Relaxed surfaces of ThMn2B2C (I4/mmm)

Miller indices refer to the conventional cell with roughly a = 3.8 Å, c = 10.5 Å. A slab's termination, or an adsorbate's site, needn't be the most stable one. Unless it was free, the lattice is the bulk crystal's, which may come from another functional.

A (001) slab (16 B, 8 C, 16 Mn and 8 Th atoms), relaxed in r2SCAN with the first 24 atoms held:
48
Lattice="5.2292 0 0 0 10.5228 0 0 0 25.4832" pbc="T T F"
Mn 1.307 1.298 10.644
Mn 3.922 1.298 10.644
Mn 1.307 3.963 10.644
Mn 3.922 3.963 10.644
Mn 1.307 6.56 10.644
Mn 3.922 6.56 10.644
Mn 1.307 9.225 10.644
Mn 3.922 9.225 10.644
B 0 0 12.005
B 2.615 2.631 11.982
B 0 5.261 12.005
B 2.615 7.892 11.982
C 0 0 13.478
Th 2.615 0 13.478
Th 0 2.631 13.478
C 2.615 2.631 13.478
C 0 5.261 13.478
Th 2.615 5.261 13.478
Th 0 7.892 13.478
C 2.615 7.892 13.478
B 0 0 14.952
B 2.615 2.631 14.975
B 0 5.261 14.952
B 2.615 7.892 14.975
C 2.615 0 7.666
C 0 2.631 7.741
C 2.615 5.261 7.666
C 0 7.892 7.741
Th 0 0 7.925
Th 0 5.261 7.925
Th 2.615 2.631 7.993
Th 2.615 7.892 7.993
B 2.615 0 9.199
B 2.615 5.261 9.199
B 0 2.631 9.267
B 0 7.892 9.267
Mn 1.303 1.328 16.228
Mn 3.926 1.328 16.228
Mn 1.303 3.933 16.228
Mn 3.926 3.933 16.228
Mn 1.303 6.59 16.228
Mn 3.926 6.59 16.228
Mn 1.303 9.195 16.228
Mn 3.926 9.195 16.228
B 2.615 0 16.899
B 2.615 5.261 16.899
B 0 2.631 16.96
B 0 7.892 16.96
